Relaxed structures from a DFT study of the As vacancy at the Ga core of the 30° Shockley partial in GaAs (F-43m)

They can include metastable forms and reference structures, such as a clean host or a free molecule. Learned potentials proposed many of the starting structures, and made any amorphous part.

The defect in the dipole's cell (As287Ga288, charge -1), relaxed in r2SCAN:
575
Lattice="21.4436 -19.6645 0.9696 20.3312 19.6645 -0.8532 0 0 16.0337" pbc="T T T"
As 12.491 9.422 -0.385
Ga 28.731 10.235 -0.273
Ga 14.814 10.261 -0.278
As 14.829 12.745 -0.281
As 17.191 6.133 -0.201
As 24.153 6.126 -0.151
Ga 19.511 6.941 -0.16
Ga 26.456 6.947 -0.194
As 19.49 9.396 -0.175
As 26.432 9.395 -0.2
Ga 21.808 10.212 -0.16
Ga 17.177 13.499 -0.158
Ga 24.213 3.675 -0.096
As 21.815 12.667 -0.125
Ga 24.129 13.49 -0.143
As 24.16 15.943 -0.068
As 17.239 15.958 -0.072
Ga 15.155 0.392 0.033
Ga 19.575 16.778 -0.031
As 12.893 -0.439 0.065
Ga 26.874 -2.857 0.221
Ga 12.954 -2.894 0.267
As 31.644 -3.574 0.371
Ga 10.734 -6.256 0.479
Ga 31.623 -6.059 0.475
As 10.72 -3.85 0.478
As 8.402 -7 0.611
Ga 6.135 -2.874 0.745
Ga 34.011 -2.806 0.776
As 6.21 -0.411 0.935
Ga 3.954 0.421 0.979
As 41.179 -0.421 1.1
Ga 38.908 0.437 1.172
As 4.226 2.876 1.218
As 34.104 -0.36 1.289
Ga 6.596 3.666 1.291
As 6.642 6.134 1.375
Ga 8.987 6.925 1.542
Ga 34.469 3.819 1.598
As 34.528 6.238 1.581
Ga 11.326 10.255 1.597
As 11.413 2.795 1.67
As 32.184 3.028 1.713
As 13.683 6.128 1.702
Ga 29.909 6.999 1.691
As 15.989 9.424 1.743
As 29.898 9.434 1.707
Ga 13.726 3.661 1.778
As 27.622 6.139 1.803
Ga 16.004 6.957 1.778
As 22.965 9.392 1.842
Ga 18.32 10.218 1.82
Ga 25.274 10.21 1.813
As 18.335 12.677 1.849
As 25.271 12.657 1.845
As 18.431 2.857 1.894
As 25.38 2.857 1.913
Ga 20.74 3.671 1.911
Ga 27.671 3.687 1.868
As 20.68 6.124 1.853
Ga 22.99 6.94 1.853
Ga 20.66 13.491 1.883
As 9.511 -0.615 1.955
As 23.224 -0.419 2.041
As 30.044 -0.4 1.969
Ga 11.701 0.358 2.046
Ga 18.578 0.405 2.043
Ga 25.521 0.406 2.008
As 20.707 15.947 1.966
Ga 23.03 16.778 1.958
As 16.291 -0.419 2.073
As 18.736 -16.772 2.238
Ga 21.058 -15.951 2.194
As 21.049 -3.683 2.181
Ga 16.403 -2.871 2.2
Ga 23.36 -2.87 2.18
As 21.115 -13.496 2.264
Ga 23.439 -12.681 2.271
Ga 16.511 -12.649 2.336
As 16.511 -10.206 2.346
As 23.457 -10.224 2.292
Ga 18.822 -9.396 2.297
Ga 25.783 -9.413 2.333
As 25.773 -6.955 2.3
As 18.797 -6.947 2.272
Ga 14.161 -6.152 2.343
Ga 21.107 -6.134 2.253
As 14.113 -3.703 2.277
As 28.058 -3.675 2.271
Ga 30.377 -2.819 2.306
Ga 28.097 -6.134 2.365
Ga 32.139 0.703 2.424
As 30.45 -10.258 2.469
Ga 11.885 -9.443 2.471
As 11.873 -7.01 2.485
As 32.791 -6.929 2.511
Ga 9.559 -2.969 2.468
Ga 7.246 -6.19 2.635
Ga 35.13 -6.139 2.714
As 7.256 -3.756 2.701
As 35.183 -3.676 2.78
Ga 37.541 -2.888 2.916
Ga 7.528 0.381 2.936
As 2.81 -0.421 2.97
Ga 0.535 0.423 3.033
As 37.77 -0.432 3.151
Ga 35.501 0.393 3.279
As 7.785 2.828 3.301
As 35.617 2.872 3.507
Ga 10.163 3.584 3.599
As 10.16 6.074 3.579
Ga 33.374 7.019 3.606
As 12.492 9.406 3.628
Ga 31.07 3.867 3.729
As 31.049 6.276 3.708
Ga 12.488 6.928 3.681
Ga 14.823 10.22 3.745
Ga 28.743 10.228 3.737
As 14.929 2.849 3.825
As 17.185 6.135 3.802
Ga 19.507 6.941 3.846
Ga 26.463 6.955 3.813
As 19.488 9.397 3.827
As 26.436 9.402 3.808
Ga 21.806 10.214 3.846
As 14.846 12.684 3.761
As 21.915 2.854 3.928
As 28.836 2.867 3.859
Ga 17.243 3.675 3.874
Ga 24.214 3.673 3.911
As 24.16 6.126 3.857
As 21.816 12.669 3.878
Ga 17.179 13.485 3.86
Ga 24.133 13.492 3.863
As 17.235 15.943 3.949
As 24.173 15.946 3.936
Ga 22.058 0.403 4.036
Ga 28.905 0.387 3.993
Ga 19.567 16.774 3.988
As 12.806 -0.443 4.109
As 19.764 -0.414 4.051
As 26.627 -0.421 4.056
Ga 15.095 0.396 4.055
As 22.186 -16.783 4.19
Ga 24.525 -15.959 4.199
As 17.577 -3.687 4.206
As 24.533 -3.692 4.21
Ga 19.876 -2.866 4.174
Ga 26.847 -2.867 4.24
Ga 17.583 -15.948 4.26
As 17.647 -13.496 4.319
As 24.59 -13.501 4.277
Ga 19.962 -12.679 4.278
Ga 26.927 -12.695 4.339
As 19.973 -10.224 4.298
Ga 22.29 -9.41 4.292
As 15.33 -6.956 4.34
As 22.271 -6.956 4.267
Ga 17.633 -6.136 4.277
Ga 24.589 -6.145 4.288
Ga 12.945 -2.892 4.28
As 26.953 -10.229 4.35
Ga 15.354 -9.399 4.363
Ga 29.287 -9.414 4.449
As 29.297 -6.937 4.394
As 31.651 -3.586 4.379
As 13.05 -10.22 4.462
Ga 10.705 -6.177 4.495
Ga 31.625 -6.074 4.479
As 10.667 -3.733 4.495
As 8.399 -6.997 4.62
Ga 6.162 -2.898 4.747
Ga 34.029 -2.854 4.799
As 6.298 -0.434 4.903
Ga 32.239 0.658 4.9
Ga 4.013 0.411 4.973
As 41.152 -0.426 5.135
Ga 38.874 0.418 5.205
As 4.235 2.87 5.225
As 34.357 -0.441 5.277
Ga 6.599 3.667 5.295
As 6.643 6.133 5.38
Ga 34.506 3.757 5.536
As 34.541 6.191 5.573
Ga 8.988 6.918 5.551
Ga 11.324 10.246 5.606
As 11.392 2.795 5.678
As 32.224 2.979 5.668
As 13.678 6.117 5.715
Ga 29.903 7.013 5.74
As 29.895 9.444 5.739
Ga 13.718 3.648 5.793
Ga 27.663 3.692 5.842
As 27.618 6.144 5.814
Ga 16.005 6.938 5.794
As 15.997 9.399 5.764
As 22.962 9.391 5.849
Ga 18.324 10.206 5.829
Ga 25.273 10.207 5.822
As 18.433 2.861 5.901
As 25.374 2.857 5.923
Ga 20.742 3.672 5.92
As 20.679 6.126 5.859
Ga 22.991 6.939 5.859
As 18.346 12.661 5.858
As 25.266 12.653 5.856
Ga 20.666 13.487 5.892
As 30.233 -0.357 5.96
Ga 18.591 0.408 6.036
Ga 25.487 0.405 6.049
As 20.721 15.943 5.97
Ga 23.039 16.781 5.962
As 16.306 -0.42 6.056
As 23.201 -0.422 6.069
Ga 11.588 0.36 6.086
As 18.715 -16.787 6.243
Ga 21.037 -15.958 6.206
As 21.042 -3.687 6.194
Ga 16.406 -2.872 6.202
Ga 23.351 -2.873 6.195
As 21.106 -13.502 6.275
Ga 16.511 -12.663 6.34
Ga 23.431 -12.683 6.281
As 23.454 -10.225 6.301
Ga 18.818 -9.403 6.308
Ga 25.781 -9.413 6.342
As 18.793 -6.953 6.285
As 25.775 -6.952 6.308
Ga 14.163 -6.154 6.349
Ga 21.103 -6.139 6.265
As 14.117 -3.706 6.28
As 28.069 -3.664 6.274
Ga 30.391 -2.795 6.302
As 16.51 -10.217 6.357
Ga 28.101 -6.127 6.37
As 30.448 -10.265 6.479
Ga 11.886 -9.445 6.481
As 11.875 -7.012 6.469
As 32.785 -6.941 6.521
Ga 9.54 -2.976 6.561
Ga 7.242 -6.199 6.65
Ga 35.128 -6.168 6.733
As 7.241 -3.765 6.729
As 35.177 -3.712 6.805
Ga 37.527 -2.899 6.936
As 9.568 -0.607 7.009
As 2.827 -0.418 6.961
Ga 0.544 0.415 7.033
Ga 7.391 0.394 6.965
As 37.711 -0.442 7.193
Ga 35.445 0.438 7.316
As 7.762 2.831 7.311
As 35.599 2.884 7.524
Ga 10.154 3.575 7.617
As 10.156 6.068 7.592
Ga 33.389 6.957 7.614
As 12.492 9.406 7.638
Ga 31.079 3.728 7.701
As 31.076 6.174 7.707
Ga 12.484 6.926 7.691
As 14.937 2.845 7.834
As 17.19 6.134 7.817
Ga 26.457 6.946 7.825
As 19.488 9.397 7.841
As 26.43 9.394 7.819
Ga 14.827 10.211 7.758
Ga 28.731 10.232 7.755
As 14.856 12.672 7.773
Ga 29.001 0.449 7.927
As 21.914 2.853 7.94
As 28.809 2.888 7.855
Ga 17.245 3.677 7.885
Ga 24.215 3.674 7.922
As 24.152 6.126 7.868
Ga 19.509 6.942 7.856
Ga 21.806 10.212 7.857
As 21.813 12.667 7.891
Ga 17.191 13.473 7.864
Ga 24.127 13.49 7.874
As 17.267 15.926 7.939
As 24.159 15.942 7.949
As 26.707 -0.412 8.039
Ga 15.154 0.392 8.05
Ga 19.588 16.772 7.991
As 12.891 -0.439 8.082
As 19.741 -0.416 8.068
Ga 22.036 0.4 8.057
As 22.178 -16.789 8.198
Ga 24.519 -15.964 8.205
As 17.566 -3.69 8.218
As 24.541 -3.686 8.217
Ga 19.866 -2.869 8.185
Ga 26.859 -2.862 8.241
Ga 17.577 -15.967 8.273
As 17.641 -13.51 8.329
As 24.585 -13.506 8.283
Ga 19.953 -12.686 8.288
Ga 26.924 -12.703 8.347
As 19.972 -10.23 8.307
Ga 22.289 -9.412 8.302
As 22.274 -6.956 8.276
Ga 17.623 -6.142 8.288
Ga 24.594 -6.142 8.296
Ga 12.953 -2.893 8.285
As 26.948 -10.236 8.359
Ga 15.344 -9.417 8.372
As 15.32 -6.968 8.351
As 29.285 -6.946 8.403
As 31.617 -3.607 8.385
As 13.045 -10.258 8.473
Ga 29.281 -9.419 8.455
Ga 10.732 -6.254 8.501
Ga 31.61 -6.084 8.484
As 10.718 -3.848 8.498
As 8.401 -7.002 8.634
Ga 6.133 -2.875 8.762
Ga 33.982 -2.885 8.791
As 6.208 -0.412 8.954
Ga 3.951 0.418 9
As 41.155 -0.427 9.146
As 34.179 -0.462 9.234
Ga 38.857 0.397 9.211
As 4.225 2.874 9.236
Ga 6.594 3.665 9.309
As 6.642 6.134 9.393
Ga 34.52 3.658 9.618
As 34.544 6.12 9.601
Ga 8.987 6.924 9.56
Ga 11.326 10.254 9.615
As 11.413 2.794 9.688
As 32.195 2.978 9.72
As 13.684 6.125 9.723
Ga 29.916 6.981 9.724
As 29.9 9.42 9.734
Ga 13.726 3.659 9.797
As 27.623 6.137 9.823
Ga 16.008 6.946 9.807
As 15.996 9.408 9.783
Ga 18.324 10.212 9.843
Ga 25.272 10.21 9.83
As 18.43 2.857 9.912
As 25.383 2.856 9.933
Ga 20.738 3.671 9.929
Ga 27.675 3.686 9.88
As 20.678 6.125 9.87
Ga 22.988 6.94 9.87
As 22.962 9.392 9.859
As 18.342 12.669 9.877
As 25.269 12.656 9.862
Ga 20.664 13.487 9.905
As 9.51 -0.613 9.962
As 30.053 -0.409 9.995
Ga 25.53 0.404 10.034
As 20.713 15.942 9.989
Ga 23.033 16.777 9.979
As 16.288 -0.42 10.09
As 23.23 -0.42 10.065
Ga 11.699 0.358 10.063
Ga 18.576 0.405 10.06
Ga 21.027 -15.968 10.218
As 21.045 -3.688 10.2
Ga 16.401 -2.872 10.217
Ga 23.356 -2.873 10.201
Ga 32.228 0.603 10.22
As 18.703 -16.809 10.26
As 21.101 -13.512 10.283
Ga 23.427 -12.69 10.29
As 23.451 -10.232 10.31
Ga 18.812 -9.414 10.315
As 18.792 -6.961 10.29
As 25.77 -6.958 10.317
Ga 21.102 -6.142 10.271
As 14.111 -3.705 10.294
As 28.054 -3.677 10.285
Ga 30.378 -2.832 10.334
Ga 16.499 -12.687 10.352
As 16.504 -10.237 10.364
Ga 25.778 -9.416 10.351
Ga 14.158 -6.154 10.361
Ga 28.095 -6.134 10.382
As 30.45 -10.258 10.486
Ga 11.886 -9.45 10.491
As 11.872 -7.016 10.505
As 32.792 -6.929 10.524
Ga 9.556 -2.963 10.484
Ga 7.243 -6.189 10.653
Ga 35.134 -6.163 10.737
As 7.255 -3.755 10.719
As 35.211 -3.708 10.774
Ga 37.573 -2.917 10.916
Ga 7.532 0.383 10.95
As 2.811 -0.422 10.994
Ga 0.533 0.415 11.054
As 37.677 -0.466 11.199
As 7.788 2.831 11.317
Ga 35.242 -0.052 11.465
As 35.567 2.614 11.576
Ga 10.165 3.587 11.617
As 10.163 6.079 11.596
Ga 33.391 6.975 11.602
As 12.494 9.415 11.647
As 31.068 6.22 11.73
Ga 12.49 6.933 11.7
As 14.929 2.848 11.843
Ga 31.097 3.798 11.76
As 17.188 6.131 11.828
Ga 26.46 6.954 11.829
As 26.434 9.401 11.824
Ga 14.822 10.232 11.775
Ga 28.74 10.228 11.752
As 14.847 12.703 11.791
As 21.914 2.853 11.944
As 28.837 2.867 11.88
Ga 17.244 3.672 11.895
Ga 24.213 3.674 11.927
As 24.157 6.126 11.873
Ga 19.508 6.94 11.866
As 19.49 9.395 11.851
Ga 21.807 10.213 11.866
As 21.818 12.667 11.9
Ga 17.186 13.489 11.885
Ga 24.134 13.491 11.882
Ga 28.933 0.398 12.026
As 17.236 15.944 11.978
As 24.175 15.945 11.956
Ga 19.566 16.772 12.007
As 12.804 -0.443 12.126
As 19.762 -0.417 12.067
As 26.653 -0.424 12.082
Ga 15.093 0.395 12.072
Ga 22.055 0.402 12.052
As 22.184 -16.787 12.205
Ga 24.523 -15.957 12.214
As 17.574 -3.692 12.223
As 24.536 -3.693 12.228
Ga 19.873 -2.869 12.191
Ga 17.514 -16.043 12.285
As 17.616 -13.562 12.335
As 24.592 -13.497 12.292
Ga 19.934 -12.713 12.294
As 19.96 -10.249 12.314
Ga 22.279 -9.422 12.309
As 22.267 -6.964 12.284
Ga 17.629 -6.142 12.293
Ga 24.588 -6.149 12.305
Ga 12.943 -2.891 12.296
Ga 26.855 -2.873 12.258
Ga 26.932 -12.686 12.355
As 26.964 -10.216 12.366
Ga 15.35 -9.412 12.374
As 15.327 -6.966 12.354
As 29.324 -6.902 12.406
As 31.737 -3.487 12.362
As 13.053 -10.254 12.47
Ga 29.301 -9.39 12.463
Ga 10.701 -6.173 12.508
Ga 31.663 -6.007 12.483
As 10.665 -3.729 12.51
As 8.397 -6.997 12.636
Ga 34.129 -2.44 12.616
Ga 6.163 -2.896 12.764
Ga 32.242 0.604 12.769
As 6.308 -0.433 12.919
Ga 4.026 0.414 12.986
As 41.132 -0.425 13.155
Ga 38.851 0.429 13.185
As 4.242 2.874 13.238
Ga 6.605 3.674 13.309
As 6.65 6.142 13.395
Ga 34.509 3.73 13.491
As 34.543 6.17 13.588
Ga 8.994 6.933 13.565
Ga 11.332 10.277 13.618
As 11.393 2.796 13.695
As 32.255 2.889 13.721
As 13.679 6.12 13.732
Ga 29.906 7.002 13.744
As 29.897 9.435 13.745
Ga 13.719 3.65 13.81
As 27.617 6.143 13.828
Ga 16.004 6.944 13.814
As 15.997 9.408 13.786
Ga 25.273 10.207 13.839
As 18.434 2.857 13.919
As 25.372 2.857 13.939
Ga 20.742 3.671 13.937
Ga 27.66 3.693 13.864
As 20.68 6.124 13.878
Ga 22.991 6.939 13.876
As 22.963 9.39 13.867
Ga 18.326 10.21 13.851
As 18.345 12.666 13.884
As 25.267 12.653 13.873
Ga 20.667 13.488 13.911
As 30.282 -0.358 14
As 20.719 15.944 13.989
Ga 23.039 16.782 13.98
As 16.305 -0.421 14.072
As 23.201 -0.423 14.081
Ga 11.588 0.36 14.105
Ga 18.589 0.405 14.052
Ga 25.488 0.404 14.063
Ga 21.042 -15.953 14.217
As 21.043 -3.688 14.21
Ga 16.405 -2.873 14.217
Ga 23.353 -2.874 14.211
As 18.718 -16.783 14.263
As 21.108 -13.499 14.29
Ga 16.509 -12.671 14.343
Ga 23.434 -12.678 14.295
As 23.458 -10.221 14.316
Ga 18.816 -9.407 14.32
As 18.792 -6.956 14.299
As 25.784 -6.946 14.322
Ga 21.102 -6.14 14.28
As 14.116 -3.707 14.295
As 28.093 -3.658 14.286
Ga 30.426 -2.799 14.294
As 16.507 -10.224 14.369
Ga 25.786 -9.407 14.357
Ga 14.162 -6.156 14.361
Ga 28.114 -6.121 14.383
As 30.457 -10.245 14.493
Ga 11.885 -9.446 14.478
As 11.873 -7.014 14.475
As 32.79 -6.894 14.53
Ga 9.541 -2.973 14.579
Ga 7.242 -6.195 14.665
Ga 35.102 -6.031 14.701
As 7.242 -3.762 14.746
As 35.127 -3.509 14.722
Ga 37.498 -2.882 14.95
As 9.573 -0.606 15.039
As 2.838 -0.417 14.97
Ga 0.561 0.424 15.028
Ga 7.396 0.397 14.982
As 37.667 -0.408 15.181
As 7.764 2.835 15.326
As 35.618 3.053 15.578
Ga 10.156 3.581 15.632
As 10.159 6.076 15.606
Ga 33.375 6.986 15.606
Ga 31.075 3.724 15.722
As 31.074 6.173 15.711
Ga 12.486 6.937 15.704
Ga 35.594 0.675 15.761
As 14.938 2.844 15.85
As 28.806 2.889 15.873
Ga 17.246 3.676 15.901
As 26.708 -0.409 16.047
Ga 29.003 0.452 15.952
As 21.913 2.852 15.955
As 19.74 -0.417 16.082
Ga 22.034 0.4 16.069
As 22.191 -16.782 16.205
Ga 24.53 -15.958 16.217
As 17.567 -3.689 16.233
As 24.553 -3.681 16.23
Ga 19.867 -2.869 16.201
Ga 17.631 -15.905 16.292
As 17.658 -13.463 16.345
As 24.592 -13.499 16.296
Ga 19.974 -12.662 16.304
As 19.981 -10.212 16.323
Ga 22.298 -9.401 16.317
As 22.281 -6.947 16.29
Ga 17.624 -6.14 16.302
Ga 24.601 -6.136 16.311
Ga 26.931 -12.695 16.362
As 26.956 -10.228 16.374
Ga 15.345 -9.411 16.382
As 15.321 -6.964 16.364
As 29.298 -6.93 16.42
As 13.04 -10.237 16.474
Ga 29.289 -9.407 16.473
